Relaxed structures: La6CO5

Films of La6CO5 with (010) faces were cut to different thicknesses. Each has the bulk's composition, and bare surfaces. Indices refer to the conventional cell of the ordered crystal (C2/m). On the cubic axes of the simpler crystal in which C and O aren't told apart, (010) is of the type {110}. The in-plane lattice was held at the bulk's, and all atoms relaxed.

La6CO5 (C2/m), relaxed in PBEsol:
{"group": "C2/m", "cell": {"a": 6.311, "b": 10.95, "c": 6.324, "beta": 109.61}, "sites": [["C", "2a", 0, 0, 0], ["La", "4i", 0.2488, 0.5, 0.2494], ["La", "8j", 0.25, 0.3334, 0.7493], ["O", "2d", 0, 0.5, 0.5], ["O", "4g", 0, 0.3323, 0], ["O", "4h", 0, 0.1588, 0.5]]}

La6CO5 (C2/m), relaxed in r2SCAN+D3(BJ)-ATM:
{"group": "C2/m", "cell": {"a": 6.361, "b": 11.035, "c": 6.376, "beta": 109.6}, "sites": [["C", "2a", 0, 0, 0], ["La", "4i", 0.2494, 0.5, 0.2487], ["La", "8j", 0.2493, 0.1661, 0.2501], ["O", "2d", 0, 0.5, 0.5], ["O", "4g", 0, 0.3324, 0], ["O", "4h", 0, 0.159, 0.5]]}

The (010) surface of La6CO5 (C2/m), 5.5 Å film, relaxed in r2SCAN:
12
Lattice="6.3939 0.0004 0 -2.1411 6.0088 0 0 0 16.6745" pbc="T T F"
La 4.286 1.528 6.524
La -0.033 4.481 6.524
O 0 0 6.752
O 2.126 3.005 6.757
O 3.197 0 8.337
La 1.09 1.486 8.337
C -1.071 3.004 8.337
La 3.163 4.523 8.337
O 0 0 9.923
O 2.126 3.005 9.918
La 4.286 1.528 10.15
La -0.033 4.481 10.15

The (010) surface of La6CO5 (C2/m), 5.5 Å film, relaxed in PBEsol:
12
Lattice="6.3244 -0.0003 0 -2.1185 5.9453 0 0 0 16.6745" pbc="T T F"
La 4.22 1.492 6.584
La -0.014 4.453 6.584
O 0 0 6.722
O 2.103 2.973 6.724
O 3.162 0 8.337
La 1.07 1.474 8.337
C -1.059 2.973 8.337
La 3.136 4.471 8.337
O 0 0 9.952
O 2.103 2.973 9.95
La 4.22 1.492 10.09
La -0.014 4.453 10.09

The (010) surface of La6CO5 (C2/m), 5.5 Å film, relaxed in r2SCAN+D3(BJ)-ATM:
12
Lattice="6.3762 0.0007 0 -2.1349 5.9925 0 0 0 16.6745" pbc="T T F"
La 4.272 1.525 6.523
La -0.03 4.469 6.523
O 0 0 6.748
O 2.121 2.997 6.752
O 3.188 0 8.337
La 1.087 1.481 8.337
C -1.067 2.996 8.337
La 3.154 4.512 8.337
O 0 0 9.926
O 2.121 2.997 9.923
La 4.272 1.525 10.152
La -0.03 4.469 10.152

The (010) surface of La6CO5 (C2/m), 10.9 Å film, relaxed in r2SCAN:
24
Lattice="6.3939 0.0004 0 -2.1411 6.0088 0 0 0 22.1495" pbc="T T F"
La 4.276 1.522 6.493
La -0.023 4.488 6.493
O 0 0 6.801
O 2.126 3.005 6.803
O 3.197 0 8.085
C -1.071 3.004 8.084
La 1.068 1.5 8.321
La 3.185 4.509 8.321
O 2.126 3.005 10.107
O 0 0 10.179
La 4.251 1.504 10.185
La 0.001 4.505 10.185
O 3.197 0 12.042
La 1.072 1.501 11.964
O -1.071 3.004 11.97
La 3.181 4.508 11.964
La 4.255 1.505 13.829
La -0.002 4.504 13.829
C 0 0 14.065
O 2.126 3.005 14.064
O 3.197 0 15.347
O -1.071 3.004 15.348
La 1.048 1.483 15.657
La 3.205 4.526 15.657

The (010) surface of La6CO5 (C2/m), 10.9 Å film, relaxed in PBEsol:
24
Lattice="6.3244 -0.0003 0 -2.1185 5.9453 0 0 0 22.1495" pbc="T T F"
La 4.218 1.49 6.567
La -0.012 4.455 6.567
O 0 0 6.811
O 2.103 2.973 6.816
C -1.059 2.973 8.131
O 3.162 0 8.159
La 1.056 1.483 8.349
La 3.15 4.462 8.349
O 2.103 2.973 10.133
O 0 0 10.204
La 4.205 1.484 10.187
La 0.001 4.461 10.187
O -1.059 2.973 11.946
O 3.162 0 12.016
La 1.06 1.489 11.963
La 3.146 4.456 11.963
La 4.209 1.489 13.8
La -0.003 4.456 13.8
C 0 0 14.018
O 2.103 2.973 13.991
O 3.162 0 15.333
O -1.059 2.973 15.339
La 1.047 1.482 15.583
La 3.159 4.463 15.583

The (010) surface of La6CO5 (C2/m), 10.9 Å film, relaxed in r2SCAN+D3(BJ)-ATM:
24
Lattice="6.3762 0.0007 0 -2.1349 5.9925 0 0 0 22.1495" pbc="T T F"
La 4.263 1.518 6.497
La -0.022 4.475 6.497
O 0 0 6.803
O 2.121 2.997 6.805
O 3.188 0 8.093
C -1.067 2.996 8.091
La 1.066 1.495 8.33
La 3.175 4.498 8.33
O 2.121 2.997 10.11
O 0 0 10.182
La 4.239 1.499 10.186
La 0.002 4.494 10.186
O 3.188 0 12.04
La 1.07 1.498 11.964
O -1.067 2.996 11.968
La 3.172 4.495 11.964
La 4.243 1.502 13.82
La -0.001 4.491 13.82
C 0 0 14.058
O 2.121 2.997 14.057
O 3.188 0 15.345
O -1.067 2.996 15.347
La 1.046 1.479 15.652
La 3.196 4.514 15.652

The (010) surface of La6CO5 (C2/m), 16.4 Å film, relaxed in r2SCAN:
36
Lattice="6.3939 0.0004 0 -2.1411 6.0088 0 0 0 27.6245" pbc="T T F"
La 4.279 1.519 6.477
La -0.026 4.49 6.477
O 0 0 6.755
O 2.126 3.005 6.766
O 3.197 0 8.067
C -1.071 3.004 8.075
La 1.069 1.498 8.287
La 3.184 4.511 8.287
La 4.256 1.503 10.137
O 2.126 3.005 10.089
La -0.003 4.506 10.137
O 0 0 10.166
La 1.067 1.494 11.957
O -1.071 3.004 11.986
La 3.186 4.515 11.957
O 3.197 0 12.071
C 0 0 13.812
La 4.269 1.502 13.812
O 2.126 3.005 13.812
La -0.016 4.507 13.812
O 3.197 0 15.553
O -1.071 3.004 15.638
La 1.067 1.494 15.668
La 3.186 4.515 15.668
O 0 0 17.459
La 4.256 1.503 17.488
O 2.126 3.005 17.535
La -0.003 4.506 17.488
La 1.069 1.498 19.337
La 3.184 4.511 19.337
C -1.071 3.004 19.55
O 3.197 0 19.558
O 0 0 20.869
O 2.126 3.005 20.858
La 4.279 1.519 21.147
La -0.026 4.49 21.147

The (010) surface of La6CO5 (C2/m), 16.4 Å film, relaxed in PBEsol:
36
Lattice="6.3244 -0.0003 0 -2.1185 5.9453 0 0 0 27.6245" pbc="T T F"
La 4.222 1.489 6.573
La -0.016 4.456 6.573
O 0 0 6.796
O 2.103 2.973 6.81
C -1.059 2.973 8.149
O 3.162 0 8.167
La 1.057 1.481 8.344
La 3.149 4.464 8.344
O 2.103 2.973 10.127
O 0 0 10.208
La 4.209 1.484 10.176
La -0.003 4.461 10.176
La 1.057 1.484 11.978
O -1.059 2.973 11.991
La 3.149 4.461 11.978
O 3.162 0 12.073
C 0 0 13.812
La 4.216 1.491 13.812
O 2.103 2.973 13.812
La -0.01 4.454 13.812
O 3.162 0 15.552
La 1.057 1.484 15.646
O -1.059 2.973 15.633
La 3.149 4.461 15.646
O 0 0 17.416
La 4.209 1.484 17.448
La -0.003 4.461 17.448
O 2.103 2.973 17.498
La 1.057 1.481 19.281
La 3.149 4.464 19.281
O 3.162 0 19.457
C -1.059 2.973 19.475
O 0 0 20.829
O 2.103 2.973 20.815
La 4.222 1.489 21.052
La -0.016 4.456 21.052

The (010) surface of La6CO5 (C2/m), 16.4 Å film, relaxed in r2SCAN+D3(BJ)-ATM:
36
Lattice="6.3762 0.0007 0 -2.1349 5.9925 0 0 0 27.6245" pbc="T T F"
La 4.266 1.515 6.488
La -0.025 4.478 6.488
O 0 0 6.763
O 2.121 2.997 6.774
O 3.188 0 8.084
C -1.067 2.996 8.089
La 1.067 1.493 8.302
La 3.175 4.5 8.302
La 4.243 1.497 10.145
O 2.121 2.997 10.097
La -0.002 4.496 10.145
O 0 0 10.173
La 1.065 1.491 11.962
O -1.067 2.996 11.989
La 3.177 4.502 11.962
O 3.188 0 12.073
C 0 0 13.812
La 4.257 1.5 13.812
O 2.121 2.997 13.812
La -0.016 4.494 13.812
O 3.188 0 15.552
O -1.067 2.996 15.636
La 1.065 1.491 15.663
La 3.177 4.502 15.663
O 0 0 17.451
La 4.243 1.497 17.479
O 2.121 2.997 17.527
La -0.002 4.496 17.479
La 1.067 1.493 19.323
La 3.175 4.5 19.323
O 3.188 0 19.541
C -1.067 2.996 19.536
O 2.121 2.997 20.85
O 0 0 20.861
La 4.266 1.515 21.136
La -0.025 4.478 21.136
